Relaxed crystal structures

SnS (R-3m), relaxed in HSE06+D3:
{"group": "R-3m", "cell": {"a": 3.881, "c": 22.826}, "sites": [["Sn", "6c", 0, 0, 0.3843], ["S", "6c", 0, 0, 0.1073]]}

SnS (P21/m), relaxed in HSE06+D3:
{"group": "P2_1/m", "cell": {"a": 4.097, "b": 3.987, "c": 5.866, "beta": 108.36}, "sites": [["Sn", "2e", 0.1917, 0.25, 0.2379], ["S", "2e", 0.3438, 0.25, 0.7011]]}

Sn3S4 (P21/c), relaxed in HSE06+D3:
{"group": "P2_1/c", "cell": {"a": 7.828, "b": 6.149, "c": 6.753, "beta": 98.52}, "sites": [["Sn", "2a", 0, 0, 0], ["Sn", "4e", 0.3592, 0.4534, 0.1738], ["S", "4e", 0.1314, 0.1888, 0.3274], ["S", "4e", 0.29, 0.8423, -0.0061]]}
